Fe6In2Sn3Pb (Imm2)

This crystal was derived from Fe3InSn2 (P6/mmm; itself a constructed crystal) by replacing 25% of the Sn by Pb in an ordered pattern.

How was it computed?
The geometry is from r2SCAN (500 eV cutoff) under symmetry constraints. Values from the hybrid HSE06 and PBEsol follow a separate relaxation.

Computing times, on virtual CPUs of a shared AMD EPYC server
Method | k-points | One run
r2SCAN | 7×7×7 | 4.6 min on 2 CPUs
PBEsol | 7×7×7 | 3.2 min on 2 CPUs
r2SCAN+rVV10 | 7×7×7 | 1.8 min on 4 CPUs
HSE06 | 7×7×7 | 3.1 min on 16 CPUs
PBEsol+DMFT (w2dynamics) | 8×8×8 | not given
One run is the wall time to compute the 12-atom cell from scratch, at fixed geometry with those k-points, plus any analysis of its bands, orbitals and charges, which differs between methods. DMFT's k-points and times are for primitive cells, which can have fewer atoms, and one run covers its bands and all the iterations of its loop.

r2SCAN tends to overstate a metal's moments. HSE06 tends to make a metal's bands too wide and its moments too large, so a GGA is often nearer to measurement. The density of states is a broadened average over interpolated bands, and can be 20% or more from the value at the Fermi level itself. Bulk Fe6In2Sn3Pb was computed with parallel spins. At its relaxed geometry under PBEsol, the lower of two antiparallel starts ends about 20 meV per magnetic atom lower, so the moment, gap and stability given are not the ground state's. That test may not hold for r2SCAN, which finds much larger moments.

Where are the atoms?
The crystal is orthorhombic, Imm2 (No. 44), with a = 5.342 Å, b = 9.028 Å, c = 9.255 Å. Its sites are Fe 4d (0, 0.248, 0.502), 8e (0.254, 0.248, 0.249); In 4d (0, 0.250, 0.000); Pb 2b (0, 1/2, 0.334); Sn 2a (0, 0, 0.333), 2a (0, 0, 0.664), 2b (1/2, 0, 0.170).

What does the calculation predict?
Property | r2SCAN | HSE06 | PBEsol
Formation energy (eV/atom) | 0.114 | 0.070 | 0.050
Spin moment per atom (μB) | 1.15 | 1.38 | 0.88
Volume per atom (Å³) | 18.60 | 19.72 | 17.45
Bulk modulus (GPa) | 81 | n/a | 110
Density of states within 0.4 eV of E_F (states/eV per atom) | 0.51 | 0.36 | 0.69
Shear modulus (GPa) | 52 | n/a | 63

It has no band gap in r2SCAN, and the states at the Fermi level are mainly Fe d. It has none in HSE06 either. Dynamical mean-field theory (PBEsol+DMFT in w2dynamics; U = 6.6 eV and J = 0.82 eV on Fe d) describes the paramagnet at 600 K. Such results depend on U and J. The paramagnet is a metal whose quasiparticles are damped, so its mass enhancement is rough. It has a mass enhancement of 4.7 and unscreened d moments of up to 1.8 μB.

What is known of its stability?
At 0 K, PBEsol finds no imaginary vibration at the zone centre. In r2SCAN it is unstable against its elements.